Relaxed structures: P-3m1 Mg3Sb2(0001) on R-3 CrI3(0001)

7 cells of Mg3Sb2(0001) on 3 of CrI3(0001), with [41-50] along [01-10]; the film is strained by −1.1% and −1.1% in the plane and +0.7% along its normal. The learned potential PET-MAD placed the film on the substrate, for up to three pairs of terminations. DFT then relaxed up to 6 Å on each side of the interface, with the rest of the substrate held and the rest of the film rigid, and the same atoms of each slab alone.

The interface (24 Cr, 72 I, 84 Mg and 56 Sb atoms), relaxed in r2SCAN+rVV10:
236
Lattice="10.3368 5.9679 0 -10.3368 5.9679 0 0 0 67.2" pbc="T T F"
I -1.204 1.88 7.114
I -4.471 3.985 7.114
I 2.42 3.985 7.114
I -8.107 6.071 7.114
I -1.216 6.071 7.114
I 5.676 6.071 7.114
I -4.65 7.848 7.114
I 2.241 7.848 7.114
I -1.026 9.953 7.114
Cr 0 0 8.682
Cr -3.446 1.989 8.671
Cr 3.446 1.989 8.671
Cr -3.446 5.968 8.682
Cr 3.446 5.968 8.682
Cr 0 7.957 8.671
I 1.215 1.886 10.239
I -2.42 3.972 10.239
I 4.471 3.972 10.239
I -5.687 6.077 10.239
I 1.204 6.077 10.239
I 8.095 6.077 10.239
I -2.23 7.854 10.239
I 4.661 7.854 10.239
I 1.026 9.94 10.239
I -1.026 1.996 13.776
I -4.661 4.082 13.776
I 2.23 4.082 13.776
I -8.095 5.858 13.776
I -1.204 5.858 13.776
I 5.687 5.858 13.776
I -4.471 7.964 13.776
I 2.42 7.964 13.776
I -1.215 10.05 13.776
Cr 0 0 15.333
Cr -6.891 3.979 15.344
Cr 0 3.979 15.344
Cr 6.891 3.979 15.344
Cr -3.446 5.968 15.333
Cr 3.446 5.968 15.333
I 1.026 1.983 16.901
I -2.241 4.088 16.901
I 4.65 4.088 16.901
I -5.676 5.865 16.901
I 1.216 5.865 16.901
I 8.107 5.865 16.901
I -2.42 7.951 16.901
I 4.471 7.951 16.901
I 1.204 10.056 16.901
I -1.215 2.092 20.438
I -4.65 3.869 20.438
I 2.241 3.869 20.438
I -7.917 5.974 20.438
I -1.026 5.974 20.438
I 5.865 5.974 20.438
I -4.661 8.06 20.438
I 2.23 8.06 20.438
I -1.204 9.837 20.438
Cr -3.446 1.989 22.006
Cr 3.446 1.989 22.006
Cr -6.891 3.979 21.994
Cr 0 3.979 21.994
Cr 6.891 3.979 21.994
Cr 0 7.957 22.006
I 1.204 2.099 23.563
I -2.23 3.876 23.563
I 4.661 3.876 23.563
I -5.865 5.961 23.563
I 1.026 5.961 23.563
I 7.917 5.962 23.563
I -2.241 8.067 23.563
I 4.65 8.067 23.563
I 1.215 9.843 23.563
I -1.193 1.908 27.126
I -8.105 6.077 27.089
I 2.339 7.84 27.147
I -4.683 7.85 27.108
I -1.048 9.985 27.059
I -4.459 3.94 27.175
I 2.369 3.989 27.16
I 5.694 5.987 27.157
I -1.242 6.1 27.152
Cr -0.017 8.019 28.645
Cr 0.001 11.933 28.627
Cr 3.457 5.932 28.72
Cr -3.477 5.976 28.711
Cr -6.907 7.944 28.658
Cr 6.931 7.902 28.71
I -5.756 5.948 30.244
I 1.029 9.99 30.236
I 1.238 1.921 30.296
I 4.452 3.916 30.346
I -2.286 3.982 30.328
I 8.148 6.005 30.31
I -2.443 7.967 30.329
I 1.097 6.102 30.37
I 4.676 7.766 30.426
Mg 2.409 2.922 33.108
Mg 5.305 6.415 33.089
Mg 0.959 7.115 33.125
Mg -3.438 7.998 33.12
Mg -2.069 3.791 33.197
Mg -0.57 11.432 33.25
Mg -6.426 4.687 33.316
Sb 7.26 4.639 34.123
Sb -0.059 2.083 34.185
Sb 2.929 5.462 34.218
Sb -5.936 7.266 34.219
Sb 1.438 9.702 34.189
Sb -4.489 2.937 34.287
Sb -1.491 6.324 34.253
Mg 4.881 3.817 35.805
Mg 0.464 4.642 35.803
Mg -3.953 5.513 35.838
Mg -8.395 6.378 35.824
Mg 7.836 7.174 35.803
Mg 3.398 8.018 35.825
Mg -1.045 8.885 35.801
Sb 2.432 2.952 37.544
Sb -1.995 3.8 37.547
Sb -6.427 4.661 37.538
Sb 5.394 6.361 37.543
Sb 0.959 7.215 37.543
Sb -3.47 8.071 37.539
Sb -0.516 11.472 37.519
Mg -0.024 2.1 38.535
Mg -4.454 2.953 38.535
Mg 7.359 4.658 38.535
Mg 2.929 5.511 38.535
Mg -1.501 6.363 38.535
Mg -5.931 7.216 38.535
Mg 1.452 9.774 38.535
Mg 2.441 2.951 40.443
Mg -1.989 3.803 40.443
Mg -6.419 4.656 40.443
Mg 5.395 6.361 40.443
Mg 0.965 7.214 40.443
Mg -3.465 8.066 40.443
Mg -0.512 11.476 40.443
Sb -0.023 2.099 41.467
Sb -4.453 2.951 41.467
Sb 7.36 4.657 41.467
Sb 2.93 5.509 41.467
Sb -1.5 6.362 41.467
Sb -5.93 7.214 41.467
Sb 1.454 9.772 41.467
Mg 4.9 3.804 43.116
Mg 0.47 4.657 43.116
Mg -3.96 5.51 43.116
Mg -8.39 6.362 43.116
Mg 7.853 7.215 43.116
Mg 3.423 8.067 43.116
Mg -1.007 8.92 43.116
Sb 2.438 2.952 44.764
Sb -1.992 3.805 44.764
Sb -6.422 4.657 44.764
Sb 5.392 6.362 44.764
Sb 0.962 7.215 44.764
Sb -3.469 8.067 44.764
Sb -0.515 11.478 44.764
Mg -0.024 2.1 45.791
Mg -4.454 2.953 45.791
Mg 7.359 4.658 45.791
Mg 2.929 5.511 45.791
Mg -1.501 6.363 45.791
Mg -5.931 7.216 45.791
Mg 1.452 9.774 45.791
Mg 2.441 2.951 47.699
Mg -1.989 3.803 47.699
Mg -6.419 4.656 47.699
Mg 5.395 6.361 47.699
Mg 0.965 7.214 47.699
Mg -3.465 8.066 47.699
Mg -0.512 11.476 47.699
Sb -0.023 2.099 48.723
Sb -4.453 2.951 48.723
Sb 7.36 4.657 48.723
Sb 2.93 5.509 48.723
Sb -1.5 6.362 48.723
Sb -5.93 7.214 48.723
Sb 1.454 9.772 48.723
Mg 4.9 3.804 50.372
Mg 0.47 4.657 50.372
Mg -3.96 5.51 50.372
Mg -8.39 6.362 50.372
Mg 7.853 7.215 50.372
Mg 3.423 8.067 50.372
Mg -1.007 8.92 50.372
Sb 2.438 2.952 52.019
Sb -1.992 3.805 52.019
Sb -6.422 4.657 52.019
Sb 5.392 6.362 52.019
Sb 0.962 7.215 52.019
Sb -3.469 8.067 52.019
Sb -0.515 11.478 52.019
Mg -0.024 2.1 53.046
Mg -4.454 2.953 53.046
Mg 7.359 4.658 53.046
Mg 2.929 5.511 53.046
Mg -1.501 6.363 53.046
Mg -5.931 7.216 53.046
Mg 1.452 9.774 53.046
Mg 2.441 2.951 54.954
Mg -1.989 3.803 54.954
Mg -6.419 4.656 54.954
Mg 5.395 6.361 54.954
Mg 0.965 7.214 54.954
Mg -3.465 8.066 54.954
Mg -0.512 11.476 54.954
Sb -0.022 2.098 55.98
Sb -4.452 2.951 55.98
Sb 7.361 4.656 55.98
Sb 2.931 5.509 55.98
Sb -1.499 6.361 55.98
Sb -5.929 7.214 55.98
Sb 1.455 9.772 55.98
Mg 4.903 3.808 57.575
Mg 0.473 4.661 57.575
Mg -3.957 5.513 57.575
Mg -8.387 6.366 57.575
Mg 7.857 7.219 57.575
Mg 3.427 8.071 57.575
Mg -1.003 8.924 57.575
Sb 2.437 2.951 59.306
Sb -1.993 3.804 59.306
Sb -6.423 4.657 59.306
Sb 5.39 6.362 59.306
Sb 0.96 7.214 59.306
Sb -3.47 8.067 59.306
Sb -0.517 11.477 59.306
Mg -0.027 2.099 60.072
Mg -4.457 2.951 60.072
Mg 7.357 4.656 60.072
Mg 2.926 5.509 60.072
Mg -1.503 6.361 60.072
Mg -5.933 7.214 60.072
Mg 1.45 9.771 60.072

The strained slab of P-3m1 Mg3Sb2(0001) alone (84 Mg and 56 Sb atoms), relaxed in r2SCAN+rVV10:
140
Lattice="10.3368 5.9679 0 -10.3368 5.9679 0 0 0 40.32" pbc="T T F"
Mg 2.42 2.929 6.818
Mg -2.01 3.781 6.818
Mg -6.44 4.634 6.818
Mg 5.374 6.339 6.818
Mg 0.944 7.192 6.818
Mg -3.486 8.044 6.818
Mg -0.533 11.454 6.818
Sb -0.041 2.076 7.555
Sb -4.471 2.929 7.555
Sb 7.342 4.634 7.555
Sb 2.912 5.486 7.555
Sb -1.518 6.339 7.555
Sb -5.948 7.191 7.555
Sb 1.435 9.749 7.555
Mg 4.883 3.778 9.291
Mg 0.453 4.63 9.291
Mg -3.977 5.483 9.291
Mg -8.407 6.335 9.291
Mg 7.836 7.188 9.291
Mg 3.406 8.04 9.291
Mg -1.024 8.893 9.291
Sb 2.421 2.924 10.934
Sb -2.009 3.777 10.934
Sb -6.439 4.629 10.934
Sb 5.374 6.335 10.934
Sb 0.944 7.187 10.934
Sb -3.486 8.04 10.934
Sb -0.533 11.45 10.934
Mg -0.041 2.072 11.951
Mg -4.471 2.925 11.951
Mg 7.342 4.63 11.951
Mg 2.912 5.482 11.951
Mg -1.518 6.335 11.951
Mg -5.948 7.187 11.951
Mg 1.435 9.745 11.951
Mg 2.425 2.922 13.859
Mg -2.005 3.775 13.859
Mg -6.436 4.628 13.859
Mg 5.378 6.333 13.859
Mg 0.948 7.185 13.859
Mg -3.482 8.038 13.859
Mg -0.529 11.448 13.859
Sb -0.04 2.07 14.883
Sb -4.47 2.923 14.883
Sb 7.343 4.628 14.883
Sb 2.913 5.481 14.883
Sb -1.517 6.333 14.883
Sb -5.947 7.186 14.883
Sb 1.437 9.743 14.883
Mg 4.883 3.776 16.532
Mg 0.453 4.629 16.532
Mg -3.977 5.481 16.532
Mg -8.407 6.334 16.532
Mg 7.836 7.186 16.532
Mg 3.406 8.039 16.532
Mg -1.024 8.892 16.532
Sb 2.421 2.924 18.179
Sb -2.009 3.776 18.179
Sb -6.439 4.629 18.179
Sb 5.375 6.334 18.179
Sb 0.945 7.187 18.179
Sb -3.485 8.039 18.179
Sb -0.532 11.449 18.179
Mg -0.041 2.072 19.206
Mg -4.471 2.925 19.206
Mg 7.342 4.63 19.206
Mg 2.912 5.482 19.206
Mg -1.518 6.335 19.206
Mg -5.948 7.187 19.206
Mg 1.435 9.745 19.206
Mg 2.425 2.922 21.114
Mg -2.005 3.775 21.114
Mg -6.436 4.628 21.114
Mg 5.378 6.333 21.114
Mg 0.948 7.185 21.114
Mg -3.482 8.038 21.114
Mg -0.529 11.448 21.114
Sb -0.04 2.07 22.138
Sb -4.47 2.923 22.138
Sb 7.343 4.628 22.138
Sb 2.913 5.481 22.138
Sb -1.517 6.333 22.138
Sb -5.947 7.186 22.138
Sb 1.437 9.743 22.138
Mg 4.883 3.776 23.787
Mg 0.453 4.629 23.787
Mg -3.977 5.481 23.787
Mg -8.407 6.334 23.787
Mg 7.836 7.186 23.787
Mg 3.406 8.039 23.787
Mg -1.024 8.892 23.787
Sb 2.421 2.924 25.435
Sb -2.009 3.776 25.435
Sb -6.439 4.629 25.435
Sb 5.375 6.334 25.435
Sb 0.945 7.187 25.435
Sb -3.485 8.039 25.435
Sb -0.532 11.449 25.435
Mg -0.041 2.072 26.462
Mg -4.471 2.925 26.462
Mg 7.342 4.63 26.462
Mg 2.912 5.482 26.462
Mg -1.518 6.335 26.462
Mg -5.948 7.187 26.462
Mg 1.435 9.745 26.462
Mg 2.425 2.922 28.37
Mg -2.005 3.775 28.37
Mg -6.436 4.628 28.37
Mg 5.378 6.333 28.37
Mg 0.948 7.185 28.37
Mg -3.482 8.038 28.37
Mg -0.529 11.448 28.37
Sb -0.039 2.07 29.396
Sb -4.469 2.923 29.396
Sb 7.345 4.628 29.396
Sb 2.914 5.48 29.396
Sb -1.515 6.333 29.396
Sb -5.945 7.185 29.396
Sb 1.438 9.743 29.396
Mg 4.887 3.78 30.99
Mg 0.457 4.633 30.99
Mg -3.973 5.485 30.99
Mg -8.403 6.338 30.99
Mg 7.84 7.19 30.99
Mg 3.41 8.043 30.99
Mg -1.02 8.895 30.99
Sb 2.42 2.923 32.722
Sb -2.01 3.775 32.722
Sb -6.44 4.628 32.722
Sb 5.373 6.333 32.722
Sb 0.943 7.186 32.722
Sb -3.487 8.038 32.722
Sb -0.533 11.448 32.722
Mg -0.044 2.07 33.487
Mg -4.474 2.923 33.487
Mg 7.34 4.628 33.487
Mg 2.91 5.48 33.487
Mg -1.52 6.333 33.487
Mg -5.95 7.185 33.487
Mg 1.433 9.743 33.487
